Relaxed point defects in TiO2 (I41/amd)

Each is one defect in a periodic cell, named by the atoms that it adds and removes. Nearby atoms may have rearranged, and its site needn't be the most stable one. Unless it was free, the lattice is the bulk crystal's, which may come from another functional.

One interstitial H atom (HO48Ti24, charge +1), relaxed in r2SCAN:
73
Lattice="0 0 9.5834 -7.5558 7.5558 0 -9.4447 -1.8889 4.7917" pbc="T T T"
H -1.298 0.936 0.986
Ti -3.777 2.848 1.196
Ti -7.516 6.478 1.214
O -5.658 2.796 1.599
O -9.437 6.573 1.607
O -7.549 2.829 3.176
O -3.775 2.829 3.188
O -11.326 6.615 3.18
O -7.543 6.561 3.189
Ti -5.644 -0.944 3.595
Ti -9.437 2.836 3.566
Ti -5.662 2.83 3.592
Ti -9.439 6.605 3.581
O -9.394 0.931 4.036
O -5.661 0.943 4.001
O -1.859 0.949 3.981
O -13.203 4.721 3.991
O -9.446 4.721 4.006
O -5.648 4.718 3.997
O -5.631 -0.945 5.573
O -13.257 2.842 5.581
O -5.703 2.826 5.584
O -9.421 2.865 5.593
O -9.451 6.626 5.576
O -9.771 -0.945 5.656
Ti -5.664 0.935 5.98
Ti -1.908 0.969 5.972
Ti -9.422 1.08 6.01
Ti -13.205 4.726 5.979
Ti -5.653 4.706 5.982
Ti -9.443 4.781 5.992
O -7.568 0.85 6.38
O -11.333 1.004 6.399
O -3.778 0.958 6.384
O -11.326 4.721 6.393
O -15.119 4.814 6.378
O -7.551 4.751 6.399
O -1.89 0.945 7.965
O -9.437 0.985 7.981
O -5.668 0.954 7.968
O -13.223 4.705 7.962
O -5.661 4.718 7.969
O -9.439 4.753 7.979
Ti -7.552 0.936 8.378
Ti -11.337 0.958 8.382
Ti -3.779 0.951 8.378
Ti -15.102 4.721 8.388
Ti -11.335 4.725 8.382
Ti -7.547 4.719 8.358
O -7.551 -0.951 8.798
O -11.327 2.842 8.797
O -7.543 2.831 8.784
O -3.784 2.834 8.795
O -11.355 6.615 8.79
O -7.504 6.628 8.827
O -11.332 0.948 10.37
O -7.57 0.929 10.366
O -3.668 0.948 10.37
O -15.1 4.719 10.371
O -11.339 4.724 10.374
O -7.538 4.689 10.379
Ti -7.518 -0.971 10.774
Ti -11.333 2.843 10.779
Ti -7.541 2.776 10.777
Ti -11.321 6.607 10.771
O -9.439 -0.944 11.194
O -5.655 -0.914 11.18
O -13.218 2.828 11.184
O -9.438 2.833 11.19
O -7.545 -0.955 12.776
O -11.325 2.81 12.771
Ti -9.428 -0.943 13.099
Ti -13.22 2.832 13.173

One interstitial H atom (HO48Ti24, charge -1), loosely relaxed in r2SCAN:
73
Lattice="0 0 9.5834 -7.5558 7.5558 0 -9.4447 -1.8889 4.7917" pbc="T T T"
Ti -3.772 2.814 1.197
Ti -7.487 6.635 1.227
O -5.668 2.817 1.594
O -9.387 6.707 1.655
O -11.299 6.545 3.148
O -7.565 2.804 3.172
O -3.773 2.852 3.197
O -7.518 6.612 3.202
Ti -5.613 -0.961 3.556
Ti -9.457 2.838 3.58
Ti -5.666 2.819 3.58
Ti -9.426 6.627 3.601
O -9.467 0.94 3.977
O -5.632 0.936 3.982
O -1.891 0.952 4.006
O -13.205 4.721 4.002
O -9.411 4.721 3.989
O -5.669 4.717 4
O -5.741 2.821 5.549
O -9.433 -0.938 5.57
O -5.641 -0.941 5.581
O -13.209 2.838 5.603
O -9.445 2.828 5.564
O -9.441 6.612 5.587
Ti -9.452 0.94 5.974
Ti -5.683 0.935 5.972
Ti -1.89 0.949 5.998
Ti -13.157 4.728 6.03
Ti -9.445 4.725 5.971
Ti -5.676 4.707 5.972
O -7.574 0.913 6.379
O -11.331 0.952 6.404
O -3.791 0.969 6.383
O -7.54 4.745 6.395
O -15.078 4.764 6.404
O -11.299 4.766 6.43
O -5.712 1.097 7.94
O -9.403 4.655 7.93
O -9.445 0.937 7.967
O -1.916 0.895 7.986
O -13.203 4.648 7.977
O -5.674 4.747 7.995
Ti -3.821 0.948 8.368
Ti -11.325 0.967 8.4
Ti -7.559 0.955 8.382
Ti -15.041 4.728 8.402
Ti -7.524 4.733 8.398
Ti -11.217 4.788 8.517
O -11.69 6.69 8.707
O -7.493 -0.929 8.796
O -11.271 2.845 8.82
O -7.578 2.85 8.806
O -3.794 2.846 8.821
O -7.568 6.613 8.802
H -10.116 5.671 9.597
O -11.318 0.93 10.379
O -3.717 0.934 10.359
O -7.609 0.958 10.372
O -15.052 4.72 10.385
O -7.537 4.741 10.391
O -11.716 4.651 10.462
Ti -11.207 6.56 10.673
Ti -7.496 -0.935 10.795
Ti -11.396 2.837 10.796
Ti -7.578 2.842 10.781
O -9.444 -0.954 11.194
O -5.661 -0.854 11.192
O -13.267 2.661 11.227
O -9.473 2.914 11.178
O -7.546 -0.964 12.776
O -11.348 2.835 12.785
Ti -9.439 -0.954 13.153
Ti -13.233 2.836 13.207

One interstitial H atom (HO48Ti24, atomic moments summing to 0.7 μB), loosely relaxed in r2SCAN:
73
Lattice="0 0 9.5834 -7.5558 7.5558 0 -9.4447 -1.8889 4.7917" pbc="T T T"
Ti -3.781 2.838 1.2
Ti -7.506 6.626 1.209
O -5.67 2.824 1.601
O -9.429 6.615 1.609
O -7.562 2.816 3.179
O -3.78 2.847 3.193
O -11.321 6.601 3.167
O -7.546 6.621 3.188
Ti -5.653 -0.945 3.586
Ti -9.445 2.831 3.589
Ti -5.668 2.827 3.587
Ti -9.437 6.616 3.603
O -9.456 0.942 3.992
O -5.654 0.944 3.997
O -1.892 0.946 3.999
O -13.204 4.725 4.001
O -9.432 4.721 4
O -5.679 4.722 4.002
O -9.456 -0.942 5.582
O -5.652 -0.941 5.586
O -13.225 2.84 5.589
O -9.445 2.832 5.576
O -5.706 2.831 5.57
O -9.454 6.613 5.579
Ti -9.451 0.942 5.984
Ti -5.68 0.945 5.987
Ti -1.891 0.948 5.995
Ti -13.191 4.728 6.004
Ti -9.439 4.721 5.974
Ti -5.669 4.714 5.977
O -7.569 0.928 6.387
O -11.338 0.957 6.401
O -3.786 0.967 6.394
O -15.096 4.749 6.398
O -11.317 4.726 6.416
O -7.556 4.731 6.402
O -9.447 0.934 7.971
O -1.904 0.911 7.982
O -5.692 1.011 7.963
O -13.22 4.677 7.975
O -9.434 4.724 7.977
O -5.668 4.735 7.986
Ti -11.331 0.946 8.385
Ti -7.561 0.95 8.382
Ti -3.797 0.956 8.373
Ti -15.085 4.728 8.4
Ti -11.306 4.728 8.423
Ti -7.52 4.723 8.392
O -11.518 6.648 8.75
O -7.525 -0.938 8.797
O -11.298 2.837 8.8
O -7.571 2.841 8.794
O -3.788 2.842 8.806
O -7.55 6.614 8.8
H -9.904 5.67 9.6
O -11.327 0.937 10.375
O -3.746 0.946 10.375
O -7.592 0.952 10.372
O -15.089 4.725 10.379
O -11.526 4.693 10.417
O -7.536 4.731 10.377
Ti -7.539 -0.936 10.789
Ti -11.355 2.827 10.788
Ti -7.568 2.838 10.778
Ti -11.31 6.621 10.756
O -9.447 -0.948 11.194
O -5.67 -0.888 11.197
O -13.244 2.763 11.202
O -9.458 2.885 11.183
O -7.554 -0.954 12.777
O -11.339 2.825 12.773
Ti -9.446 -0.951 13.17
Ti -13.22 2.838 13.187

One interstitial Cu atom (CuO96Ti48, charge +1), relaxed in r2SCAN:
145
Lattice="0 -7.5558 9.5834 0 7.5558 9.5834 -11.3336 -7.5558 0" pbc="T T T"
O -3.775 -2.834 0.78
Ti -11.309 -8.498 1.217
Ti -7.556 -4.724 1.199
O -5.666 -4.716 1.607
O -1.889 -0.943 1.605
O -11.328 -8.502 3.186
O -7.556 -4.722 3.187
O -3.779 -4.723 3.188
O -3.784 -0.947 3.184
Ti -9.435 -8.496 3.598
Ti -9.441 -4.722 3.595
Ti -5.671 -4.717 3.594
Ti -1.889 -0.948 3.588
O -9.443 -6.609 3.999
O -5.669 -6.609 3.999
O -5.668 -2.831 4
O -1.888 -2.833 3.998
O -1.888 0.939 3.998
O -9.449 -8.497 5.581
O -9.449 -4.718 5.582
O -5.666 -4.722 5.581
O -1.891 -4.719 5.579
O -5.667 -0.944 5.581
O -1.891 -0.947 5.579
O -1.893 2.825 5.579
Ti -9.451 -10.386 5.983
Ti -9.45 -6.607 5.983
Ti -5.681 -6.609 5.976
Ti -9.433 -2.829 5.978
Ti -5.664 -2.833 5.984
Ti -1.89 -2.831 5.987
Ti -1.89 0.936 5.986
O -7.563 -6.611 6.395
O -3.783 -6.615 6.406
O -11.331 -2.827 6.406
O -7.55 -2.83 6.397
O -3.776 -2.829 6.398
O -0.004 -2.829 6.398
O -3.776 0.942 6.397
O -0.004 0.942 6.397
O -9.453 -10.382 7.976
O -9.452 -6.62 7.976
O -5.688 -6.586 7.977
O -1.89 -6.541 7.984
O -9.426 -2.862 7.978
O -5.661 -2.827 7.977
O -1.89 -2.842 7.98
O -5.661 0.937 7.976
O -1.89 0.951 7.98
O -1.89 4.646 7.985
Ti -11.265 -14.095 8.384
Ti -7.583 -10.394 8.39
Ti -7.582 -6.613 8.39
Ti -3.85 -6.54 8.383
Ti -11.264 -2.904 8.384
Ti -7.531 -2.837 8.392
Ti -3.774 -2.814 8.384
Ti -0.005 -2.815 8.384
Ti -7.532 0.944 8.392
Ti -3.775 0.929 8.383
Ti -0.004 0.926 8.383
O -11.303 -12.259 8.796
O -7.55 -8.503 8.791
O -3.846 -8.499 8.781
O -11.302 -4.74 8.794
O -7.555 -4.725 8.795
O -3.806 -4.704 8.793
O -11.26 -0.943 8.782
O -7.561 -0.946 8.791
O -3.774 -0.943 8.799
O -0.002 -0.944 8.8
O -3.809 2.817 8.794
O -7.567 -10.391 10.375
O -7.565 -6.614 10.375
O -3.777 -6.609 10.362
O -0.004 -6.609 10.364
O -7.55 -2.835 10.376
O -3.772 -2.831 10.378
O -0.008 -2.831 10.38
O -7.548 0.942 10.376
O -3.773 0.944 10.378
O -0.008 0.943 10.379
O -0.006 4.722 10.363
Ti -11.332 -12.269 10.798
Ti -7.565 -8.503 10.78
Ti -3.803 -8.5 10.799
Ti -7.556 -4.725 10.781
Ti -3.779 -4.714 10.795
Ti -7.547 -0.947 10.78
Ti -3.774 -0.943 10.795
Ti -0.003 -0.944 10.798
Ti -3.779 2.827 10.796
Ti 0.001 2.826 10.797
O -9.445 -12.282 11.192
O -9.449 -8.499 11.194
O -5.675 -8.502 11.19
O -9.446 -4.717 11.191
O -5.667 -4.726 11.19
O -1.889 -4.725 11.19
O -9.437 -0.942 11.19
O -5.663 -0.944 11.192
O -1.889 -0.944 11.201
O -1.889 2.835 11.19
O -7.56 -8.5 12.77
O -7.556 -4.723 12.77
O -3.779 -4.723 12.771
O 0 -4.722 12.773
O -7.552 -0.945 12.769
O -3.777 -0.945 12.778
O -0.001 -0.944 12.78
O 0 2.833 12.773
Ti -9.445 -8.496 13.181
Ti -5.677 -8.499 13.181
Ti -9.441 -4.715 13.179
Ti -5.671 -4.725 13.177
Ti -1.89 -4.734 13.174
Ti -5.667 -0.943 13.178
Ti -1.889 -0.947 13.185
Ti -1.889 2.839 13.174
O -9.441 -10.387 13.584
O -9.442 -6.607 13.584
O -5.668 -6.611 13.583
O -9.442 -2.829 13.583
O -5.669 -2.834 13.582
O -1.887 -2.841 13.585
O -1.888 0.947 13.586
O -9.441 -8.496 15.168
O -9.451 -4.72 15.165
O -5.666 -4.72 15.164
O -5.675 -0.943 15.167
O -1.892 -0.947 15.17
Ti -9.434 -6.607 15.561
Ti -5.664 -6.611 15.567
Ti -1.889 -2.856 15.555
Ti -5.681 -2.832 15.559
Ti -1.89 0.962 15.556
O -11.331 -6.614 15.991
O -7.551 -6.611 15.98
O -7.564 -2.83 15.979
O -3.783 -2.828 15.991
O -9.426 -6.582 17.562
O -5.688 -2.862 17.56
Ti -3.85 -2.902 17.965
Cu -1.884 -0.951 18.011
O -7.555 -4.724 18.379

One interstitial Cu atom (CuO96Ti48, charge +3), relaxed in r2SCAN:
145
Lattice="0 -7.5558 9.5834 0 7.5558 9.5834 -11.3336 -7.5558 0" pbc="T T T"
O -3.689 -2.835 0.939
Ti -11.205 -8.372 1.197
Ti -7.614 -4.721 1.187
O -1.892 -1.039 1.453
O -5.704 -4.706 1.592
O -3.76 -4.787 3.151
O -7.559 -4.714 3.188
O -3.76 -0.878 3.152
O -0.025 -0.876 3.151
Ti -9.433 -8.492 3.612
Ti -9.451 -4.718 3.607
Ti -5.687 -4.722 3.614
Ti -1.895 -0.908 3.659
O -1.891 -2.834 3.946
O -9.445 -6.605 4
O -5.669 -6.611 3.999
O -5.621 -2.831 3.986
O -1.89 0.966 4.003
O -9.444 -8.497 5.571
O -9.451 -4.718 5.589
O -5.671 -4.72 5.572
O -1.889 -4.729 5.561
O -5.671 -0.943 5.573
O -1.89 -0.941 5.565
O -1.891 2.842 5.601
Ti -9.456 -10.384 5.974
Ti -9.433 -6.602 5.987
Ti -5.68 -6.615 5.988
Ti -9.399 -2.829 5.98
Ti -5.656 -2.832 5.978
Ti -1.888 -2.837 5.973
Ti -1.89 0.981 6.005
O -7.556 -6.611 6.394
O -3.777 -6.601 6.397
O -11.328 -2.832 6.414
O -7.543 -2.832 6.389
O -3.77 -2.834 6.374
O -0.008 -2.833 6.373
O -3.777 0.934 6.398
O -0.001 0.936 6.397
O -1.888 -2.836 7.944
O -9.458 -10.388 7.959
O -1.889 -6.667 7.976
O -9.443 -6.606 7.975
O -5.667 -6.615 7.975
O -9.421 -2.831 7.984
O -5.653 -2.833 7.962
O -5.667 0.947 7.975
O -1.889 0.999 7.98
O -1.89 4.721 8.025
Ti -11.29 -2.832 8.316
Ti -7.583 -10.391 8.388
Ti -11.326 -6.621 8.356
Ti -7.555 -6.613 8.389
Ti -3.784 -6.601 8.356
Ti -7.529 -2.833 8.391
Ti -3.773 -2.834 8.357
Ti -0.003 -2.833 8.355
Ti -7.555 0.944 8.387
Ti -3.784 0.933 8.358
O -7.575 -8.501 8.791
O -3.844 -8.523 8.822
O -11.269 -4.699 8.821
O -7.537 -4.722 8.792
O -3.765 -4.727 8.781
O -0.01 -4.725 8.78
O -11.271 -0.964 8.821
O -7.537 -0.944 8.792
O -3.764 -0.943 8.782
O -0.011 -0.941 8.781
O -3.844 2.854 8.822
O -7.587 -10.389 10.37
O -7.557 -6.611 10.375
O -3.758 -6.582 10.379
O -0.024 -6.579 10.377
O -7.529 -2.832 10.371
O -3.78 -2.835 10.354
O 0 -2.833 10.353
O -7.558 0.945 10.375
O -3.759 0.913 10.38
O -0.022 0.914 10.378
O -0.095 4.723 10.523
Ti -7.614 -8.501 10.77
Ti -3.916 -8.374 10.781
Ti -11.201 -4.848 10.779
Ti -7.502 -4.721 10.769
Ti -3.767 -4.687 10.785
Ti -0.014 -4.685 10.783
Ti -3.768 -0.982 10.787
Ti -0.013 -0.982 10.784
Ti -7.504 -0.943 10.77
Ti -3.916 2.707 10.779
Cu -1.892 4.721 10.778
O -1.891 2.924 11.036
O -9.463 -12.281 11.192
O -9.462 -8.496 11.192
O -5.703 -8.517 11.176
O -9.413 -4.705 11.174
O -5.653 -4.727 11.19
O -1.89 -4.698 11.193
O -9.415 -0.959 11.174
O -1.89 -0.972 11.193
O -5.654 -0.941 11.191
O -0.023 2.77 12.734
O -7.559 -8.504 12.772
O -7.557 -4.715 12.771
O -3.776 -4.705 12.768
O -0.005 -4.704 12.768
O -3.777 -0.963 12.769
O -0.005 -0.962 12.769
O -7.559 -0.947 12.771
Ti -9.451 -8.495 13.19
Ti -5.688 -8.495 13.198
Ti -9.431 -4.719 13.195
Ti -5.665 -4.721 13.188
Ti -1.89 -4.707 13.181
Ti -1.891 -0.965 13.181
Ti -5.667 -0.941 13.188
Ti -1.892 2.793 13.237
O -9.44 -10.385 13.595
O -9.445 -6.609 13.582
O -5.669 -6.607 13.583
O -9.494 -2.829 13.567
O -5.675 -2.832 13.592
O -1.889 -2.835 13.616
O -1.891 0.921 13.582
O -9.45 -8.497 15.171
O -9.443 -4.718 15.154
O -5.662 -4.72 15.17
O -1.89 -0.954 15.183
O -5.663 -0.943 15.17
Ti -9.433 -6.611 15.569
Ti -5.679 -6.603 15.572
Ti -5.715 -2.83 15.56
Ti -1.89 -2.835 15.595
Ti -1.89 0.906 15.584
O -7.556 -6.609 15.977
O -7.57 -2.832 15.969
O -3.786 -2.832 15.996
O -0.002 0.956 15.977
O -9.444 -6.614 17.557
O -5.693 -2.835 17.565
Ti -11.326 -6.601 17.937
Ti -3.825 -2.833 17.898
O -7.576 -4.723 18.375

One interstitial Cu atom (CuO96Ti48, charge +2, atomic moments summing to 0.9 μB), relaxed in r2SCAN:
145
Lattice="0 -7.5558 9.5834 0 7.5558 9.5834 -11.3336 -7.5558 0" pbc="T T T"
O -3.811 -2.831 0.772
Ti -11.293 -8.501 1.232
Ti -7.554 -4.725 1.197
O -5.666 -4.722 1.607
O -1.889 -0.946 1.568
O -11.329 -8.5 3.171
O -7.554 -4.722 3.187
O -3.776 -4.731 3.188
O -3.781 -0.945 3.17
Ti -9.42 -8.497 3.6
Ti -9.435 -4.721 3.595
Ti -5.674 -4.72 3.593
Ti -1.889 -0.946 3.574
O -9.446 -6.608 3.996
O -5.67 -6.612 4.004
O -5.661 -2.834 3.998
O -1.888 -2.831 3.99
O -1.887 0.938 3.99
O -9.446 -8.498 5.575
O -9.443 -4.723 5.582
O -5.669 -4.719 5.581
O -1.889 -4.708 5.584
O -5.668 -0.945 5.576
O -1.889 -0.947 5.561
O -1.89 2.815 5.585
Ti -9.449 -10.384 5.98
Ti -9.448 -6.61 5.979
Ti -5.684 -6.608 5.97
Ti -9.429 -2.832 5.972
Ti -5.663 -2.832 5.982
Ti -1.888 -2.82 5.985
Ti -1.888 0.925 5.984
O -7.561 -6.616 6.394
O -3.775 -6.577 6.416
O -7.551 -2.829 6.395
O -3.774 -2.82 6.399
O -0.003 -2.819 6.398
O -3.775 0.929 6.397
O -0.003 0.93 6.398
O -0.004 4.687 6.418
O -9.458 -10.384 7.975
O -9.457 -6.618 7.975
O -5.698 -6.605 7.981
O -1.889 -6.629 8.045
O -9.413 -2.842 7.983
O -5.654 -2.829 7.977
O -1.888 -2.824 7.976
O -5.654 0.937 7.976
O -1.888 0.929 7.975
O -1.889 4.734 8.046
Ti -11.226 -14.064 8.385
Ti -7.599 -10.392 8.391
Ti -7.598 -6.614 8.391
Ti -3.887 -6.511 8.384
Ti -11.224 -2.938 8.387
Ti -7.512 -2.834 8.392
Ti -3.768 -2.805 8.385
Ti -0.009 -2.804 8.385
Ti -7.513 0.944 8.392
Ti -3.769 0.913 8.382
Ti -0.008 0.913 8.384
O -3.766 -8.503 8.724
O -0.014 6.611 8.725
O -11.326 -12.25 8.793
O -7.569 -8.503 8.794
O -11.326 -4.752 8.793
O -7.555 -4.725 8.793
O -3.784 -4.696 8.791
O -7.541 -0.945 8.794
O -3.772 -0.946 8.805
O -0.002 -0.945 8.806
O -3.783 2.803 8.791
O -11.299 -14.172 10.356
O -7.573 -10.391 10.374
O -7.572 -6.615 10.373
O -3.812 -6.619 10.355
O -11.298 -2.829 10.357
O -7.539 -2.835 10.374
O -3.765 -2.835 10.383
O -0.009 -2.833 10.383
O -7.538 0.942 10.374
O -3.766 0.942 10.382
O -0.009 0.943 10.383
Ti -11.327 -12.269 10.806
Ti -7.577 -8.504 10.78
Ti -3.818 -8.502 10.814
Ti -11.327 -4.735 10.806
Ti -7.553 -4.726 10.779
Ti -3.78 -4.714 10.803
Ti -7.531 -0.947 10.779
Ti -3.769 -0.946 10.804
Ti -0.004 -0.946 10.806
Ti -3.781 2.821 10.803
O -9.442 -12.28 11.192
O -9.454 -8.501 11.199
O -5.684 -8.503 11.184
O -9.442 -4.721 11.192
O -5.666 -4.726 11.19
O -1.887 -4.75 11.192
O -9.426 -0.943 11.183
O -5.654 -0.946 11.197
O -1.887 -0.947 11.216
O -1.887 2.857 11.191
O -7.559 -8.5 12.773
O -11.332 -4.73 12.773
O -7.554 -4.723 12.77
O -3.776 -4.717 12.771
O 0.001 -4.715 12.773
O -7.55 -0.945 12.772
O -3.773 -0.946 12.787
O -0.002 -0.945 12.788
Ti -9.446 -8.496 13.184
Ti -5.69 -8.5 13.184
Ti -9.434 -4.717 13.178
Ti -5.674 -4.726 13.177
Ti -1.888 -4.742 13.172
Ti -5.663 -0.945 13.182
Ti -1.887 -0.948 13.196
Ti -1.887 2.848 13.171
O -9.437 -10.385 13.589
O -9.437 -6.61 13.588
O -5.662 -6.612 13.581
O -9.446 -2.831 13.58
O -5.671 -2.833 13.587
O -1.887 -2.838 13.601
O -1.887 0.945 13.6
O -9.463 -8.497 15.174
O -9.444 -4.716 15.165
O -5.669 -4.726 15.164
O -5.65 -0.945 15.172
O -1.89 -0.946 15.206
Ti -1.888 -2.871 15.543
Ti -1.89 0.978 15.541
Ti -9.43 -6.604 15.555
Ti -5.664 -6.614 15.565
Ti -5.684 -2.836 15.554
O -7.552 -6.615 15.978
O -3.775 -2.87 16
O -7.561 -2.829 15.977
O -0.004 0.98 16
O -9.414 -6.603 17.566
O -5.699 -2.845 17.565
Ti -3.888 -2.938 17.966
Cu -1.89 -0.947 17.974
O -7.556 -4.724 18.376

One interstitial Li atom (LiO96Ti48, charge +1), relaxed in r2SCAN:
145
Lattice="0 -7.5558 9.5834 0 7.5558 9.5834 -11.3336 -7.5558 0" pbc="T T T"
O -3.732 -2.834 0.806
Ti -11.279 -8.449 1.2
Ti -7.576 -4.722 1.193
O -5.679 -4.709 1.601
O -1.889 -1.002 1.587
O -11.331 -8.477 3.178
O -3.779 -4.752 3.179
O -7.559 -4.723 3.186
O -3.778 -0.918 3.178
Ti -9.437 -8.498 3.602
Ti -9.448 -4.721 3.6
Ti -5.676 -4.722 3.603
Ti -5.675 -0.943 3.603
Ti -1.89 -0.921 3.602
O -9.437 -6.611 4.002
O -5.668 -6.611 4.002
O -5.651 -2.833 3.996
O -1.887 -2.834 3.963
O -1.884 0.952 3.999
O -9.445 -8.499 5.581
O -9.449 -4.721 5.587
O -5.673 -4.722 5.582
O -1.891 -4.724 5.571
O -5.673 -0.944 5.581
O -1.891 -0.942 5.57
O -1.893 2.838 5.595
Ti -9.447 -10.389 5.984
Ti -9.441 -6.61 5.99
Ti -5.669 -6.613 5.99
Ti -9.434 -2.834 5.988
Ti -5.662 -2.834 5.984
Ti -1.888 -2.834 5.969
Ti -1.888 0.951 5.993
O -7.556 -6.608 6.397
O -3.778 -6.603 6.396
O -11.332 -2.831 6.41
O -7.551 -2.831 6.395
O -3.774 -2.83 6.385
O -0.004 -2.831 6.384
O -3.778 0.943 6.395
O 0 0.943 6.396
O -9.452 -10.392 7.971
O -9.444 -6.617 7.977
O -5.666 -6.611 7.978
O -1.888 -6.625 7.977
O -9.433 -2.834 7.982
O -5.659 -2.835 7.972
O -1.888 -2.836 7.957
O -5.666 0.939 7.977
O -1.888 0.955 7.977
O -1.888 4.72 8.025
Ti -7.571 -10.388 8.386
Ti -7.556 -6.61 8.386
Ti -3.779 -6.604 8.374
Ti -11.305 -2.833 8.375
Ti -7.542 -2.832 8.386
Ti -3.772 -2.832 8.372
Ti -0.006 -2.833 8.372
Ti -7.556 0.945 8.386
Ti -3.779 0.941 8.375
Ti 0.001 0.94 8.374
O -7.559 -8.5 8.791
O -3.8 -8.499 8.801
O -11.304 -4.723 8.8
O -7.545 -4.722 8.791
O -3.77 -4.721 8.792
O 0 -4.722 8.792
O -11.305 -0.943 8.801
O -7.544 -0.944 8.791
O -3.769 -0.945 8.791
O -0.001 -0.945 8.791
O -3.801 2.832 8.8
O -7.573 -10.389 10.374
O -7.558 -6.611 10.376
O -3.769 -6.602 10.379
O -0.016 -6.602 10.38
O -7.547 -2.833 10.374
O -3.777 -2.832 10.368
O -0.007 -2.833 10.368
O -7.558 0.945 10.375
O -3.77 0.937 10.377
O -0.015 0.937 10.378
O -0.05 4.723 10.388
Li -1.889 4.725 10.731
Ti -7.576 -8.501 10.776
Ti -3.83 -8.448 10.781
Ti -11.278 -4.773 10.783
Ti -7.532 -4.722 10.776
Ti -3.77 -4.707 10.786
Ti -0.005 -4.708 10.786
Ti -3.77 -0.958 10.785
Ti -0.005 -0.959 10.785
Ti -7.533 -0.945 10.776
Ti -3.829 2.784 10.786
O -9.453 -12.276 11.191
O -9.453 -8.496 11.19
O -5.678 -8.507 11.183
O -9.433 -4.712 11.183
O -5.659 -4.719 11.19
O -1.889 -4.708 11.195
O -1.889 -0.951 11.195
O -9.433 -0.948 11.183
O -5.658 -0.94 11.191
O -1.889 2.893 11.172
O -7.558 -8.505 12.769
O -11.332 -4.748 12.761
O -7.552 -4.722 12.769
O -3.775 -4.718 12.774
O -0.002 -4.717 12.774
O -3.775 -0.953 12.774
O -0.001 -0.955 12.774
O -7.552 -0.949 12.769
Ti -9.448 -8.499 13.183
Ti -9.436 -4.722 13.187
Ti -5.665 -4.722 13.184
Ti -1.889 -4.712 13.186
Ti -1.889 -0.953 13.186
Ti -5.664 -0.943 13.183
Ti -1.889 2.811 13.185
O -9.44 -10.389 13.588
O -9.437 -6.611 13.585
O -5.668 -6.611 13.585
O -9.45 -2.833 13.579
O -5.663 -2.833 13.589
O -1.885 -2.833 13.608
O -1.883 0.937 13.583
O -9.449 -8.501 15.17
O -9.445 -4.722 15.164
O -5.669 -4.72 15.17
O -5.669 -0.945 15.17
O -1.893 -0.948 15.178
Ti -9.441 -6.614 15.573
Ti -5.669 -6.61 15.573
Ti -5.676 -2.833 15.572
Ti -1.888 -2.833 15.599
Ti -1.888 0.937 15.576
O -7.556 -6.608 15.98
O -7.561 -2.83 15.979
O -3.78 -2.83 15.995
O 0 0.951 15.98
O -9.444 -6.611 17.561
O -5.677 -2.835 17.567
Ti -11.332 -6.606 17.959
Ti -3.808 -2.834 17.959
O -7.558 -4.722 18.374

One interstitial Cl atom (ClO48Ti24, charge -1), loosely relaxed in r2SCAN:
73
Lattice="0 0 9.5834 -7.5558 7.5558 0 -9.4447 -1.8889 4.7917" pbc="T T T"
Ti -3.78 2.844 1.216
Ti -7.53 6.638 1.218
O -5.668 2.853 1.621
O -9.447 6.622 1.692
O -7.56 2.83 3.189
O -3.796 2.803 3.204
O -11.351 6.607 3.228
O -7.531 6.617 3.23
Ti -5.649 -0.933 3.629
Ti -9.468 2.807 3.561
Ti -5.673 2.845 3.611
Ti -9.428 6.596 3.62
O -9.391 0.931 4.009
O -5.642 0.968 4.032
O -1.895 0.951 4.015
O -13.272 4.734 4.013
O -9.44 4.7 3.995
O -5.679 4.724 4.029
O -9.481 2.799 5.49
O -9.583 -0.936 5.608
O -5.72 -0.93 5.607
O -13.215 2.859 5.605
O -5.72 2.851 5.606
O -9.467 6.612 5.583
Ti -9.474 0.946 5.991
Ti -1.914 0.931 6.028
Ti -5.697 0.963 6.005
Ti -13.226 4.742 6.03
Ti -9.459 4.657 5.994
Ti -5.693 4.739 6.024
O -7.593 0.928 6.405
O -3.806 0.895 6.42
O -11.345 1.022 6.429
O -11.332 4.866 6.418
O -7.582 4.86 6.422
O -15.105 4.772 6.455
O -9.469 3.851 7.752
O -9.458 0.944 8.004
O -5.711 1.08 7.957
O -1.913 1.148 7.966
O -13.211 4.622 7.978
O -5.699 4.64 7.979
Ti -11.348 0.923 8.416
Ti -7.581 0.943 8.404
Ti -3.844 0.95 8.412
Ti -15.082 4.724 8.424
Ti -11.269 4.651 8.383
Ti -7.64 4.665 8.388
Cl -9.446 6.143 8.517
O -7.497 -0.93 8.807
O -3.851 2.851 8.838
O -11.489 2.806 8.852
O -7.455 2.822 8.851
O -11.819 6.69 8.882
O -7.058 6.683 8.895
O -11.335 0.935 10.399
O -7.6 0.945 10.392
O -3.688 0.961 10.409
O -15.072 4.737 10.403
O -11.275 4.726 10.377
O -7.624 4.733 10.381
Ti -7.551 -0.924 10.809
Ti -11.367 2.832 10.802
Ti -7.562 2.85 10.804
Ti -11.361 6.619 10.79
O -9.441 -1.037 11.219
O -5.665 -0.938 11.236
O -9.461 2.817 11.166
O -13.247 2.861 11.212
O -7.536 -0.785 12.761
O -11.364 2.805 12.783
Ti -9.396 -0.96 13.186
Ti -13.277 2.845 13.202
